Relaxed point defects in Pt4SeS3 (P-4m2)

Each is one defect in a periodic cell, named by the atoms that it adds and removes. Nearby atoms may have rearranged, and its site needn't be the most stable one. Unless it was free, the lattice is the bulk crystal's, which may come from another functional.

One Se vacancy (Pt32S24Se7, charge -1, atomic moments summing to 0.8 μB), relaxed in r2SCAN+rVV10:
63
Lattice="7.0258 7.0258 0 -7.0258 7.0258 0 0 0 12.4065" pbc="T T T"
Se 0.004 3.371 0.006
Se -3.51 3.511 -0.001
Se -0.002 7.025 -0.001
Se -3.51 10.538 0
Se 0.004 10.679 0.005
Pt -0.005 5.211 1.623
Pt 0.005 8.84 1.622
Pt 0.023 1.581 1.676
Pt -3.528 5.271 1.653
Pt 3.528 5.272 1.651
Pt -3.531 8.779 1.655
Pt 3.523 8.778 1.652
Pt 0.011 12.471 1.675
S 0.004 3.444 3.128
S -0.002 7.025 3.131
S 0.004 10.608 3.127
S -3.51 3.511 3.164
S 3.515 3.515 3.164
S -7.024 7.025 3.213
S -3.519 7.024 3.172
S 3.515 7.025 3.169
Pt -1.751 3.491 4.67
Pt 1.757 3.507 4.671
Pt -5.27 7.018 4.7
Pt -1.755 7.022 4.681
Pt 1.748 7.018 4.68
Pt 5.264 7.023 4.697
Pt -1.751 10.545 4.669
Pt 1.757 10.547 4.67
S -3.51 3.514 6.201
S 0.001 3.523 6.19
S -3.503 7.025 6.213
S -0.005 7.024 6.202
S 3.493 7.024 6.213
S 7.023 7.024 6.202
S -3.51 10.536 6.201
S 0.001 10.528 6.19
Pt 0.005 1.755 7.706
Pt -3.519 5.273 7.735
Pt -0.007 5.272 7.723
Pt 3.515 5.271 7.732
Pt -3.526 8.777 7.734
Pt -0.001 8.778 7.722
Pt 3.508 8.779 7.731
Pt -0.001 12.295 7.708
S -3.509 3.511 9.24
S 0.006 3.503 9.232
S -7.023 7.026 9.2
S -3.509 10.538 9.241
S 0.005 10.545 9.233
S -3.583 7.025 9.28
S -0.005 7.025 9.269
S 3.58 7.026 9.274
Pt -5.44 7.024 10.74
Pt 5.446 7.035 10.742
Pt -1.747 3.484 10.752
Pt 1.756 3.499 10.754
Pt -1.811 7.034 10.779
Pt 1.804 7.028 10.773
Pt -1.747 10.562 10.753
Pt 1.756 10.566 10.753
Se -3.645 7.025 12.403
Se 3.634 7.026 12.396

One Pt vacancy (Pt31S24Se8, charge -2), relaxed in r2SCAN+rVV10:
63
Lattice="7.0258 7.0258 0 -7.0258 7.0258 0 0 0 12.4065" pbc="T T T"
Se 0 0.142 0.033
Se -0.002 3.372 0.034
Se -0.001 6.983 0.007
Se -0.003 10.584 0.007
Pt 0.006 5.195 1.644
Pt -0.009 8.783 1.637
Pt 0.006 12.372 1.645
Pt -3.521 5.27 1.652
Pt 3.505 5.271 1.651
Pt -3.51 8.783 1.651
Pt 3.511 8.783 1.65
S 0.003 6.996 3.148
S 0.002 10.57 3.148
S 0.003 0.071 3.162
S 0 3.445 3.161
S -3.504 3.518 3.171
S 3.507 3.519 3.17
S -3.517 7.021 3.171
S 3.523 7.022 3.171
Pt -1.745 3.546 4.69
Pt 1.745 3.545 4.687
Pt -5.279 6.997 4.688
Pt -1.754 7.017 4.679
Pt 1.759 7.031 4.682
Pt 5.283 6.989 4.689
Pt -1.756 10.545 4.679
Pt 1.757 10.538 4.682
S 0 3.523 6.197
S -3.507 7.027 6.197
S 0 7.029 6.192
S 3.511 7.028 6.2
S -3.509 10.538 6.197
S -0.001 10.536 6.192
S 3.509 10.536 6.2
S 0.002 14.043 6.197
Pt -0.008 1.757 7.72
Pt -3.524 5.269 7.711
Pt -0.003 5.271 7.714
Pt 3.502 5.269 7.711
Pt -3.493 8.782 7.716
Pt -0.01 8.783 7.714
Pt 3.497 8.782 7.719
Pt -0.002 12.295 7.713
S -3.51 3.519 9.234
S -0.001 3.528 9.239
S 3.509 3.518 9.232
S -3.515 7.021 9.232
S 0.002 7.027 9.235
S 3.517 7.02 9.234
S -0.001 10.539 9.235
S 0.002 14.037 9.239
Pt -1.738 3.57 10.755
Pt 1.736 3.555 10.754
Pt -5.287 6.984 10.754
Pt -1.758 7.012 10.752
Pt 1.758 7.021 10.753
Pt 5.29 6.977 10.755
Pt 1.756 10.545 10.753
Pt -1.761 10.56 10.753
Se -3.506 3.521 12.403
Se 3.499 3.521 12.403
Se -3.524 7.019 12.403
Se 3.522 7.02 12.403

One Pt vacancy (Pt31S24Se8, charge -1, atomic moments summing to 0.8 μB), loosely relaxed in r2SCAN+rVV10:
63
Lattice="7.0258 7.0258 0 -7.0258 7.0258 0 0 0 12.4065" pbc="T T T"
Se -0.003 6.958 0.018
Se -0.004 10.608 0.017
Pt -0.008 8.783 1.634
Pt 3.498 8.783 1.649
Pt 0.003 5.133 1.653
Pt -3.52 5.271 1.651
Pt 3.506 5.27 1.651
Pt -3.499 8.783 1.653
Pt 0.003 12.434 1.652
S 0.005 6.977 3.135
S 0.004 10.589 3.134
S 0.002 0.078 3.201
S 0.001 3.436 3.202
S -3.506 3.518 3.169
S 3.51 3.521 3.169
S -3.515 7.02 3.17
S 3.52 7.023 3.17
Pt -1.751 3.53 4.697
Pt 1.75 3.53 4.695
Pt -5.275 7.006 4.695
Pt -1.75 6.998 4.673
Pt 1.754 7.011 4.676
Pt 5.276 7 4.696
Pt 1.753 10.549 4.675
Pt -1.751 10.556 4.673
S -0.001 3.518 6.206
S -3.499 7.027 6.197
S -0.001 7.024 6.191
S 3.498 7.028 6.199
S -3.499 10.537 6.196
S -0.002 10.542 6.19
S 3.497 10.537 6.2
S 0 14.047 6.206
Pt -0.007 1.757 7.721
Pt -3.522 5.269 7.712
Pt -0.001 5.271 7.714
Pt 3.504 5.27 7.711
Pt -3.483 8.783 7.718
Pt -0.01 8.783 7.712
Pt 3.484 8.783 7.718
Pt 0 12.295 7.714
S -3.517 3.52 9.235
S 0.001 3.524 9.233
S 3.52 3.52 9.232
S -3.505 7.02 9.232
S 0.002 7.024 9.234
S 3.509 7.02 9.235
S 0.001 10.541 9.234
S 0.002 14.042 9.233
Pt 1.743 3.534 10.748
Pt -5.282 7.012 10.747
Pt -1.742 3.549 10.751
Pt -1.755 7.005 10.755
Pt 1.753 7.008 10.756
Pt 5.284 7.002 10.75
Pt -1.756 10.574 10.754
Pt 1.753 10.564 10.756
Se -0.001 0.169 12.402
Se -0.001 3.347 12.402
Se -3.511 3.521 12.404
Se 3.505 3.519 12.404
Se -3.52 7.022 12.404
Se 3.516 7.02 12.404

One interstitial S atom (Pt32S25Se8, charge -2), loosely relaxed in r2SCAN+rVV10:
65
Lattice="7.0258 7.0258 0 -7.0258 7.0258 0 0 0 12.4065" pbc="T T T"
Se -3.494 3.5 0.028
Se -0.011 3.603 0.05
Se 3.517 3.597 0.048
Se -3.509 6.938 0.048
Se -0.021 7.037 0.03
Se 3.531 7.037 0.028
Se -0.021 10.526 0.031
Se -0.01 13.959 0.05
Pt 0.168 1.755 1.654
Pt -3.349 5.243 1.72
Pt -0.174 5.294 1.722
Pt 3.675 5.293 1.72
Pt -3.684 8.781 1.658
Pt 0.085 8.781 1.689
Pt 3.42 8.781 1.684
Pt -0.177 12.268 1.722
S 0.006 0.012 3.185
S 0.006 3.499 3.185
S -3.516 7.036 3.188
S -0.008 7.055 3.214
S 3.521 7.057 3.213
S -3.516 10.526 3.188
S -0.008 10.507 3.214
S 3.521 10.505 3.213
Pt -1.75 3.36 4.71
Pt 1.753 3.572 4.715
Pt -5.273 6.963 4.715
Pt 1.753 7.012 4.71
Pt -1.771 7.166 4.714
Pt 5.276 7.163 4.71
Pt -1.771 10.392 4.714
Pt 1.753 10.548 4.71
S -0.008 0.014 6.233
S -0.008 3.492 6.232
S -3.522 7.042 6.235
S -0.014 7.055 6.203
S 3.512 7.054 6.204
S -3.522 10.517 6.236
S -0.015 10.504 6.203
S 3.513 10.505 6.203
Pt -3.362 5.24 7.691
Pt -0.118 5.29 7.695
Pt 3.66 5.293 7.692
Pt 0.07 8.78 7.729
Pt 3.464 8.78 7.728
Pt -0.125 12.267 7.694
Pt 0.134 1.753 7.766
Pt -3.631 8.779 7.771
S -3.482 3.5 9.241
S -0.01 3.612 9.233
S 3.542 3.619 9.23
S -3.484 6.912 9.229
S -0.016 7.037 9.243
S 3.544 7.035 9.241
S -0.017 10.523 9.243
S -0.009 13.946 9.233
Pt -1.74 3.437 10.771
Pt 1.759 4.082 10.767
Pt -5.267 6.448 10.768
Pt 1.759 6.963 10.767
Pt -1.765 7.091 10.771
Pt 5.285 7.091 10.771
S -5.256 8.779 10.836
Pt -1.765 10.469 10.773
Pt 1.76 10.591 10.768

One interstitial Pt atom (Pt33S24Se8, charge +4), loosely relaxed in r2SCAN+rVV10:
65
Lattice="7.0258 7.0258 0 -7.0258 7.0258 0 0 0 12.4065" pbc="T T T"
Se 0.016 3.544 0.001
Se 0.03 7.042 0.004
Se 3.497 7.044 0.004
Pt -3.541 5.29 1.633
Pt -0.012 8.793 1.645
Pt 3.534 8.798 1.639
Pt 0.052 12.306 1.633
Pt 0.023 1.793 1.651
Pt 0.115 5.287 1.655
Pt 3.416 5.286 1.653
Pt -3.529 8.822 1.653
S -3.449 7.06 3.081
S 0.034 7.05 3.148
S 3.485 7.055 3.144
S 6.967 7.053 3.073
S -3.5 3.513 3.161
S 0.032 3.543 3.185
S 3.475 3.54 3.189
S -0.019 10.536 3.166
Pt -5.271 6.198 4.121
Pt -1.755 6.995 4.63
Pt 5.276 6.994 4.628
Pt 1.748 3.499 4.73
Pt -1.754 3.582 4.669
Pt 1.76 7.133 4.683
Pt 1.751 10.54 4.712
Pt -1.769 10.609 4.673
S -3.473 3.559 6.211
S -0.057 3.586 6.211
S 3.551 3.595 6.211
S 0 7.065 6.187
S 3.518 7.074 6.185
S -0.048 10.578 6.209
S -3.214 7.01 6.32
S 6.727 7.004 6.317
Pt -5.268 7.804 6.275
Pt -0.233 1.812 7.745
Pt 0.026 5.325 7.723
Pt 3.48 5.333 7.722
Pt -3.291 8.849 7.746
Pt -0.101 8.816 7.716
Pt 3.619 8.823 7.717
Pt -3.429 5.288 7.765
Pt -0.076 12.305 7.761
S 0.002 3.577 9.237
S 3.514 3.585 9.238
S 0.006 7.073 9.241
S 3.531 7.078 9.243
S -0.009 10.546 9.246
S -3.496 3.526 9.254
S -3.457 7.065 9.277
S 6.989 7.057 9.274
Pt 1.756 3.447 10.745
Pt -5.262 7.118 10.745
Pt 1.765 7.154 10.749
Pt 1.753 10.475 10.744
Pt -1.749 3.608 10.771
Pt -1.732 7.008 10.782
Pt 5.261 7.001 10.782
Pt -1.762 10.606 10.763
Se 0.014 0.029 12.395
Se -3.521 3.521 12.399
Se 3.498 3.542 12.402
Se -3.515 7.06 12.397
Se 0 10.541 12.399

One interstitial Pt atom (Pt33S24Se8, charge +2), relaxed in r2SCAN+rVV10:
65
Lattice="7.0258 7.0258 0 -7.0258 7.0258 0 0 0 12.4065" pbc="T T T"
Se -0.021 3.543 0.005
Se 3.527 3.54 0.002
Se -3.498 6.994 0.001
Se -0.02 14.018 0.006
Pt -0.079 8.779 1.633
Pt 3.597 8.78 1.633
Pt -3.52 5.281 1.698
Pt 0.006 5.257 1.697
Pt 3.505 5.252 1.698
Pt -3.154 8.779 1.749
Pt 0.007 12.302 1.696
Pt -0.332 1.754 1.75
S -3.49 3.495 3.173
S -0.036 3.505 3.211
S -3.47 7.029 3.212
S -0.014 7.043 3.173
S 3.537 7.039 3.172
S 6.99 7.028 3.21
S -3.471 10.53 3.212
S -0.014 10.516 3.172
Pt 1.759 3.41 4.676
Pt -1.762 3.499 4.714
Pt -1.747 7.041 4.715
Pt 5.265 7.038 4.714
Pt -5.266 7.114 4.676
Pt 1.759 7.083 4.667
Pt -1.748 10.52 4.714
Pt 1.758 10.465 4.667
S 0.014 0.018 6.2
S 0.014 3.492 6.199
S -3.523 7.044 6.201
S 0.028 7.06 6.198
S 3.484 7.061 6.2
S -3.524 10.516 6.2
S 0.027 10.501 6.199
S 3.483 10.499 6.2
Pt 0.042 1.755 7.735
Pt -3.524 5.259 7.676
Pt 0.015 5.276 7.676
Pt 3.502 5.274 7.676
Pt -3.576 8.78 7.735
Pt 0.018 8.78 7.741
Pt 3.48 8.78 7.737
Pt 0.016 12.285 7.676
S -3.516 3.536 9.227
S -0.001 3.562 9.188
S 3.517 3.562 9.185
S -3.508 6.972 9.184
S 0.006 6.997 9.227
S 3.511 6.997 9.226
S 0.005 10.563 9.227
S 0 13.999 9.188
Pt 1.758 3.869 10.637
Pt -5.267 6.67 10.637
Pt -1.738 3.564 10.718
Pt -1.776 6.968 10.714
Pt 5.289 6.966 10.718
Pt -1.776 10.589 10.714
Pt 1.756 6.954 10.759
Pt 1.754 10.609 10.759
Se -3.493 3.542 12.404
Se -0.027 6.991 12.403
Se 3.534 6.992 12.405
Pt -5.261 8.782 12.382
Se -0.027 10.567 12.403

One interstitial Pt atom (Pt33S24Se8, charge +3, atomic moments summing to 0.9 μB), loosely relaxed in r2SCAN+rVV10:
65
Lattice="7.0258 7.0258 0 -7.0258 7.0258 0 0 0 12.4065" pbc="T T T"
Se 0.011 3.534 0.001
Se 0.028 7.031 0.003
Se 3.494 7.034 0.004
Pt 0.047 1.778 1.648
Pt -3.519 5.283 1.612
Pt -3.54 8.81 1.644
Pt 0.006 8.785 1.643
Pt 3.511 8.788 1.64
Pt 0.023 12.3 1.613
Pt 0.087 5.277 1.656
Pt 3.436 5.279 1.653
S -3.457 7.041 3.071
S 3.495 7.044 3.148
S 6.997 7.028 3.077
S -3.5 3.514 3.152
S 0.035 3.528 3.185
S 3.476 3.529 3.186
S 0.032 7.04 3.151
S -0.016 10.538 3.155
Pt -5.249 6.263 4.21
Pt -1.768 7 4.622
Pt 5.293 6.999 4.628
Pt 1.751 3.498 4.731
Pt -1.756 3.571 4.666
Pt 1.762 7.102 4.683
Pt -1.764 10.597 4.668
Pt 1.752 10.557 4.698
S -3.481 3.559 6.204
S -0.064 3.588 6.212
S 3.564 3.593 6.211
S -0.007 7.067 6.179
S 3.527 7.074 6.179
S -0.041 10.583 6.203
S -3.247 7.013 6.312
S 6.746 7.017 6.322
Pt -5.273 7.894 6.359
Pt 0.004 5.332 7.719
Pt 3.505 5.335 7.717
Pt -0.083 8.82 7.711
Pt 3.604 8.824 7.713
Pt -0.268 1.827 7.762
Pt -3.419 5.283 7.763
Pt -3.258 8.858 7.76
Pt -0.1 12.306 7.762
S -0.005 3.593 9.244
S 3.519 3.596 9.244
S 0.008 7.076 9.236
S 3.524 7.077 9.24
S -0.008 10.545 9.247
S -3.499 3.525 9.252
S -3.452 7.064 9.271
S 6.979 7.059 9.273
Pt 1.753 3.48 10.745
Pt -5.263 7.105 10.738
Pt 1.763 7.124 10.747
Pt 1.752 10.504 10.743
Pt -1.754 3.578 10.769
Pt -1.73 7.03 10.776
Pt 5.257 7.028 10.78
Pt -1.762 10.594 10.763
Se 0.013 0.022 12.387
Se 3.497 3.537 12.401
Se -3.512 7.053 12.385
Se -0.002 10.529 12.393
Se 3.501 10.532 12.394

One interstitial Pt atom (Pt33S24Se8, charge +1, atomic moments summing to 0.9 μB), loosely relaxed in r2SCAN+rVV10:
65
Lattice="7.0258 7.0258 0 -7.0258 7.0258 0 0 0 12.4065" pbc="T T T"
Se -3.499 3.531 -0.001
Se 3.535 3.548 0
Se -0.025 3.551 0.001
Se -3.49 6.984 0.001
Se 3.527 7.001 -0.001
Se -0.026 14.007 0.001
Pt -0.076 8.779 1.638
Pt 3.588 8.779 1.639
Pt -0.327 1.753 1.732
Pt -3.52 5.268 1.692
Pt 0.01 5.267 1.692
Pt 3.505 5.264 1.692
Pt -3.178 8.779 1.73
Pt 0.01 12.292 1.692
S -3.495 3.495 3.177
S -0.037 3.511 3.202
S -3.472 7.02 3.202
S -0.011 7.041 3.176
S 3.532 7.037 3.177
S 6.99 7.021 3.202
S -3.471 10.537 3.202
S -0.011 10.518 3.176
Pt 1.758 3.441 4.678
Pt -1.762 3.515 4.713
Pt -1.749 7.023 4.712
Pt 5.265 7.02 4.712
Pt -5.267 7.106 4.678
Pt 1.759 7.103 4.673
Pt -1.749 10.537 4.712
Pt 1.759 10.473 4.673
S 0.01 0.013 6.2
S 0.009 3.494 6.2
S -3.521 7.04 6.2
S 0.023 7.055 6.198
S 3.489 7.055 6.2
S -3.521 10.518 6.2
S 0.023 10.504 6.198
S 3.489 10.504 6.2
Pt 0.031 1.754 7.732
Pt -3.515 5.259 7.678
Pt 0.002 5.274 7.679
Pt 3.51 5.274 7.678
Pt -3.541 8.779 7.732
Pt 0.021 8.779 7.733
Pt 3.489 8.779 7.733
Pt 0.002 12.285 7.679
S -3.514 3.531 9.224
S -0.011 3.56 9.197
S 3.528 3.561 9.194
S -3.498 6.972 9.194
S 0.006 7.001 9.224
S 3.511 7.002 9.224
S 0.005 10.557 9.224
S -0.01 13.999 9.198
Pt -1.751 3.568 10.723
Pt 1.758 3.851 10.653
Pt -5.268 6.68 10.654
Pt -1.761 6.97 10.721
Pt 5.274 6.967 10.723
Pt -1.761 10.591 10.72
Pt 1.757 6.966 10.755
Pt 1.756 10.587 10.755
Se -0.018 6.999 12.404
Pt -5.27 8.78 12.38
Se -0.018 10.559 12.404

Se in place of one Pt atom (Pt31S24Se9, charge +2), loosely relaxed in r2SCAN+rVV10:
64
Lattice="7.0258 7.0258 0 -7.0258 7.0258 0 0 0 12.4065" pbc="T T T"
Se -3.516 7.03 0.002
Se -3.514 10.528 0.002
Se -0.682 1.752 1.642
Pt -0.032 8.779 1.647
Pt 3.621 8.779 1.642
Pt 0.047 5.244 1.658
Pt -3.573 5.272 1.653
Pt 3.451 5.261 1.653
Pt -3.436 8.779 1.655
Pt 0.047 12.314 1.659
S -3.52 3.53 3.184
S -0.001 3.605 3.235
S -3.507 7.027 3.169
S 0.007 7.025 3.17
S 3.503 7.003 3.184
S -3.505 10.531 3.168
S 0.008 10.532 3.17
S -0.002 13.953 3.236
Pt 1.765 3.454 4.69
Pt -1.761 3.573 4.707
Pt -1.757 6.988 4.685
Pt 5.263 6.965 4.707
Pt -5.262 7.085 4.69
Pt 1.751 7.054 4.695
Pt 1.753 10.509 4.694
Pt -1.755 10.576 4.685
S 0 3.509 6.215
S -3.51 7.025 6.203
S -0.008 7.025 6.205
S 3.502 7.024 6.211
S 7.024 7.026 6.215
S -3.509 10.534 6.203
S -0.006 10.535 6.204
S 3.503 10.536 6.211
Pt -0.056 1.755 7.72
Pt -3.564 5.269 7.719
Pt 0.032 5.271 7.719
Pt 3.462 5.265 7.719
Pt -3.508 8.78 7.723
Pt -0.024 8.78 7.717
Pt 3.556 8.78 7.723
Pt 0.03 12.289 7.717
S 0.002 3.511 9.224
S 3.514 3.514 9.233
S -3.514 7.02 9.233
S -0.008 7.025 9.23
S 3.504 7.023 9.23
S -0.005 10.536 9.23
S 3.505 10.537 9.23
S 0 14.048 9.224
Pt 1.76 3.424 10.745
Pt -1.759 3.59 10.74
Pt 5.266 6.936 10.739
Pt -5.268 7.111 10.745
Pt 1.743 7.063 10.747
Pt 1.745 10.493 10.748
Pt -1.766 6.974 10.75
Pt -1.763 10.575 10.751
Se -3.528 3.535 12.389
Se -0.007 3.567 12.368
Se -0.008 7.016 12.403
Se 3.497 6.998 12.388
Se -0.005 10.542 12.404
Se -0.009 13.99 12.368
